Relaxed structures from a DFT study of interstitial Pt in SiC (P63mc)

They can include metastable forms and reference structures, such as a clean host or a free molecule. Learned potentials proposed many of the starting structures, and made any amorphous part.

A periodic cell (C200PtSi200), relaxed in r2SCAN:
401
Lattice="15.3894 0 0 -7.6947 13.3276 0 0 0 20.1543" pbc="T T T"
Si 1.536 2.664 -0.001
Si -0.004 5.331 -0.001
Si 3.075 5.329 -0.002
C 7.676 7.943 1.838
C 6.101 10.684 1.83
C 3.081 0 1.888
C 6.162 0.003 1.882
C 9.233 -0.001 1.883
C 12.305 0.001 1.884
C 15.383 0.003 1.889
C 1.535 2.664 1.89
C 4.615 2.657 1.882
C 7.694 2.656 1.881
C 10.772 2.658 1.883
C 13.846 2.665 1.886
C -0.006 5.331 1.889
C 3.072 5.327 1.888
C 6.146 5.309 1.878
C 9.23 5.296 1.857
C 12.306 5.327 1.887
C -4.612 7.995 1.882
C -1.541 8.001 1.891
C 1.532 7.997 1.887
C 4.606 7.995 1.889
C -3.051 10.683 1.853
C 0.001 10.667 1.882
C 3.062 10.664 1.879
C 9.204 10.668 1.884
Si -0.007 1.779 2.518
Si 3.078 1.779 2.513
Si 6.158 1.775 2.515
Si 9.233 1.773 2.515
Si 12.308 1.773 2.516
Si -1.544 4.44 2.516
Si 1.533 4.442 2.518
Si 4.608 4.429 2.515
Si 7.688 4.427 2.512
Si 10.768 4.431 2.513
Si -3.079 7.106 2.507
Si -0.004 7.109 2.518
Si 3.067 7.106 2.517
Si 6.135 7.082 2.505
Si 9.227 7.06 2.479
Si 7.571 9.726 2.453
Si -4.579 9.807 2.477
Si -1.531 9.784 2.517
Si 1.532 9.776 2.516
Si 4.595 9.778 2.52
Si -6.159 12.444 2.506
Si -3.065 12.447 2.515
Si 0.004 12.441 2.516
Si 3.074 12.437 2.515
Si 6.148 12.437 2.509
C 7.172 9.523 4.252
C -0.011 1.796 4.415
C 3.089 1.817 4.411
C 6.16 1.781 4.414
C 9.236 1.772 4.414
C 12.312 1.774 4.413
C -1.54 4.438 4.413
C 1.527 4.444 4.414
C 4.587 4.409 4.411
C 7.679 4.405 4.413
C 10.774 4.418 4.415
C 6.03 6.972 4.399
C 9.217 6.951 4.371
C -3.036 7.08 4.405
C -0.004 7.106 4.415
C 3.044 7.098 4.412
Pt 9.138 9.168 4.352
C -1.487 9.787 4.42
C 1.526 9.773 4.414
C 4.526 9.782 4.419
C -4.366 9.874 4.391
C 0.013 12.445 4.416
C 3.076 12.442 4.414
C 6.154 12.445 4.411
C -3.039 12.479 4.42
C -6.128 12.605 4.406
Si 6.184 0.02 5.042
Si 9.242 0.003 5.04
Si 12.311 0.002 5.036
Si 15.367 0.035 5.044
Si 3.136 0.085 5.041
Si 7.697 2.649 5.039
Si 1.534 2.675 5.038
Si 4.621 2.667 5.04
Si 10.776 2.652 5.038
Si 13.844 2.67 5.037
Si -0.007 5.332 5.037
Si 3.065 5.324 5.036
Si 6.118 5.253 5.04
Si 9.218 5.269 5.046
Si 12.314 5.305 5.037
Si -1.521 8.009 5.039
Si 1.526 7.997 5.037
Si 4.567 7.991 5.027
Si 0.024 10.67 5.042
Si 3.039 10.667 5.041
Si 6.063 10.666 5.044
Si 7.458 7.843 5.086
Si -4.53 7.87 5.105
Si -2.962 10.716 5.081
Si -5.819 11.052 5.236
C 0 0.014 6.932
C 3.099 0.02 6.939
C 6.17 0.007 6.938
C 9.24 0.002 6.932
C 12.314 0.001 6.929
C -1.54 2.669 6.929
C 1.54 2.67 6.928
C 4.622 2.668 6.932
C 7.698 2.662 6.933
C 10.775 2.662 6.931
C -0.003 5.333 6.928
C 3.075 5.331 6.926
C 6.15 5.315 6.932
C 9.23 5.319 6.937
C 12.31 5.328 6.929
C -1.536 8.002 6.93
C 1.535 7.998 6.928
C 4.607 7.996 6.923
C 7.66 7.974 6.949
C 0.013 10.669 6.936
C 3.075 10.667 6.934
C 6.156 10.667 6.937
C -4.6 7.983 6.959
C -6.11 10.736 7.028
C -3.044 10.681 6.966
Si 9.229 8.891 7.528
Si 1.545 0.898 7.565
Si 4.636 0.902 7.572
Si 7.706 0.891 7.567
Si 10.777 0.888 7.562
Si 13.848 0.896 7.562
Si 6.159 3.548 7.568
Si 9.236 3.546 7.567
Si -0.001 3.557 7.559
Si 3.08 3.556 7.56
Si 12.312 3.552 7.562
Si -1.54 6.221 7.559
Si 1.537 6.221 7.558
Si 4.614 6.218 7.556
Si 7.688 6.2 7.574
Si 10.771 6.201 7.577
Si -3.061 8.895 7.575
Si 0.005 8.89 7.563
Si 3.073 8.888 7.559
Si 6.137 8.889 7.568
Si -4.56 11.59 7.632
Si -1.51 11.563 7.584
Si 1.547 11.555 7.569
Si 4.616 11.554 7.565
Si 7.686 11.574 7.575
C 9.232 8.89 9.436
C 1.544 0.89 9.46
C 4.626 0.894 9.465
C 7.701 0.891 9.462
C 10.776 0.89 9.458
C 13.852 0.892 9.457
C 0.001 3.556 9.455
C 3.08 3.555 9.456
C 6.159 3.553 9.462
C 9.236 3.551 9.461
C 12.313 3.555 9.457
C -1.54 6.222 9.455
C 1.539 6.221 9.454
C 4.617 6.22 9.454
C 7.695 6.214 9.464
C 10.772 6.216 9.464
C -3.074 8.892 9.465
C 0.001 8.888 9.458
C 3.077 8.887 9.455
C 6.15 8.889 9.46
C -4.593 11.566 9.5
C -1.525 11.558 9.474
C 1.543 11.554 9.463
C 4.616 11.554 9.46
C 7.692 11.557 9.465
Si 0.001 0.005 10.084
Si 3.087 0.014 10.099
Si 6.165 0.006 10.09
Si 9.238 0.002 10.084
Si 12.313 0.002 10.081
Si -1.538 2.668 10.079
Si 1.541 2.669 10.08
Si 4.62 2.67 10.084
Si 7.698 2.666 10.084
Si 10.775 2.665 10.081
Si -3.076 5.331 10.082
Si 0 5.333 10.078
Si 3.078 5.333 10.077
Si 6.155 5.33 10.082
Si 9.233 5.327 10.086
Si -4.619 8 10.074
Si -1.536 7.998 10.083
Si 1.54 7.997 10.079
Si 4.614 7.997 10.079
Si 7.694 7.998 10.073
Si -6.153 10.666 10.078
Si -3.061 10.666 10.101
Si 0.009 10.664 10.088
Si 3.08 10.663 10.081
Si 6.153 10.665 10.084
C 0.002 0.003 11.97
C 3.08 0.007 11.98
C 6.158 0.003 11.975
C 9.236 0.001 11.97
C 12.313 0.001 11.968
C -1.538 2.667 11.967
C 1.54 2.668 11.968
C 4.617 2.668 11.971
C 7.696 2.666 11.971
C 10.774 2.666 11.968
C -3.077 5.332 11.968
C 0 5.332 11.966
C 3.077 5.332 11.966
C 6.155 5.332 11.969
C 9.234 5.331 11.971
C -4.618 7.999 11.964
C -1.538 7.997 11.97
C 1.539 7.997 11.967
C 4.616 7.997 11.967
C 7.696 7.998 11.963
C -6.154 10.663 11.966
C -3.071 10.663 11.981
C 0.003 10.662 11.974
C 3.079 10.662 11.969
C 6.156 10.663 11.97
Si 0.001 1.78 12.599
Si 3.078 1.782 12.605
Si 6.156 1.78 12.601
Si 9.235 1.778 12.599
Si 12.313 1.778 12.598
Si -1.538 4.444 12.598
Si 1.538 4.444 12.598
Si 4.615 4.445 12.599
Si 7.694 4.443 12.599
Si 10.774 4.443 12.598
Si -3.078 7.109 12.597
Si 0.001 7.108 12.599
Si 3.077 7.108 12.597
Si 6.156 7.109 12.595
Si 9.233 7.109 12.596
Si -4.616 9.774 12.599
Si -1.535 9.773 12.605
Si 1.541 9.773 12.599
Si 4.617 9.773 12.598
Si 7.695 9.774 12.596
Si -6.155 12.441 12.6
Si -3.075 12.442 12.605
Si 0.003 12.44 12.601
Si 3.08 12.439 12.598
Si 6.157 12.44 12.598
C 0 1.778 14.493
C 3.076 1.779 14.496
C 6.154 1.778 14.493
C 9.234 1.777 14.492
C 12.312 1.778 14.49
C -1.539 4.443 14.493
C 1.537 4.443 14.493
C 4.614 4.443 14.492
C 7.693 4.443 14.491
C 10.773 4.442 14.491
C -3.079 7.109 14.491
C -0.001 7.107 14.493
C 3.076 7.107 14.491
C 6.155 7.108 14.489
C 9.233 7.108 14.489
C -4.618 9.774 14.492
C -1.538 9.773 14.496
C 1.539 9.772 14.492
C 4.616 9.773 14.491
C 7.694 9.773 14.49
C -6.157 12.439 14.493
C -3.078 12.44 14.496
C 0 12.439 14.494
C 3.078 12.439 14.491
C 6.156 12.44 14.491
Si -0.001 0.001 15.115
Si 3.076 0.001 15.117
Si 6.156 0.001 15.115
Si 9.234 0 15.114
Si 12.312 0.001 15.112
Si -1.539 2.666 15.116
Si 1.537 2.667 15.118
Si 4.615 2.667 15.117
Si 7.694 2.666 15.113
Si 10.773 2.665 15.113
Si -3.078 5.331 15.114
Si -0.001 5.331 15.117
Si 3.076 5.331 15.116
Si 6.153 5.331 15.112
Si 9.234 5.331 15.111
Si -1.54 7.996 15.116
Si 1.538 7.996 15.116
Si 4.615 7.995 15.113
Si 7.694 7.996 15.112
Si 10.771 7.997 15.114
Si -3.079 10.662 15.116
Si 0.001 10.661 15.115
Si 3.077 10.661 15.112
Si 6.155 10.662 15.112
Si 9.232 10.662 15.114
C -0.002 0.001 17.002
C 3.075 0 17.004
C 6.155 0.001 17
C 9.233 0 17
C 12.31 0.002 16.997
C -1.54 2.666 17.004
C 1.536 2.665 17.006
C 4.614 2.664 17.003
C 7.693 2.664 16.999
C 10.773 2.664 16.999
C -3.079 5.331 17.003
C -0.002 5.331 17.005
C 3.075 5.33 17.004
C 6.151 5.328 16.997
C 9.234 5.328 16.996
C -1.541 7.995 17.003
C 1.536 7.995 17.004
C 4.612 7.994 16.999
C 7.692 7.994 16.999
C 10.77 7.996 17.001
C -3.079 10.662 17.002
C -0.001 10.661 17
C 3.073 10.66 16.997
C 6.151 10.662 16.998
C 9.231 10.661 17.001
Si 1.537 0.888 17.635
Si 4.615 0.887 17.632
Si 7.694 0.888 17.63
Si 10.771 0.888 17.63
Si 13.848 0.888 17.632
Si 9.233 3.549 17.626
Si -0.002 3.554 17.636
Si 3.075 3.553 17.635
Si 6.154 3.551 17.63
Si 12.31 3.553 17.633
Si -1.541 6.219 17.635
Si 1.536 6.219 17.635
Si 4.614 6.218 17.633
Si 7.691 6.212 17.622
Si 10.77 6.218 17.63
Si -3.08 8.884 17.631
Si -0.002 8.885 17.633
Si 3.075 8.884 17.632
Si 6.151 8.883 17.626
Si 9.23 8.884 17.632
Si -4.62 11.55 17.632
Si -1.538 11.552 17.626
Si 1.537 11.55 17.63
Si 4.609 11.552 17.622
Si 7.691 11.551 17.628
C 1.537 0.887 19.531
C 4.616 0.885 19.526
C 7.694 0.886 19.523
C 10.77 0.887 19.524
C 13.847 0.888 19.528
C 6.153 3.546 19.522
C 9.232 3.543 19.516
C -0.003 3.553 19.531
C 3.075 3.551 19.53
C 12.309 3.553 19.527
C -1.543 6.22 19.531
C 1.535 6.219 19.531
C 4.613 6.217 19.528
C 7.69 6.201 19.507
C 10.768 6.216 19.524
C -3.079 8.887 19.524
C -0.003 8.886 19.528
C 3.073 8.884 19.527
C 6.148 8.882 19.517
C 9.227 8.882 19.526
C -4.621 11.549 19.525
C -1.534 11.555 19.515
C 1.534 11.551 19.523
C 4.599 11.556 19.507
C 7.684 11.552 19.518
Si 6.158 0 20.146
Si 4.616 2.66 20.148
Si 7.694 2.66 20.146
Si 10.77 2.661 20.148
Si 6.152 5.32 20.144
Si 9.229 5.315 20.133
Si 7.685 7.974 20.126
Si 10.77 7.996 20.147
Si -3.07 10.67 20.132
Si -0.001 10.665 20.147
Si 3.07 10.663 20.146
Si 6.132 10.67 20.121
Si 9.221 10.664 20.149
Si 1.537 13.326 20.148
Si 4.611 13.326 20.147
Si 13.846 2.664 20.151
Si 12.306 5.329 20.15
Si -1.542 7.999 20.152
Si 1.535 7.997 20.152
Si 4.612 7.996 20.151
Si -4.617 13.325 20.15
Si 7.69 13.326 20.151
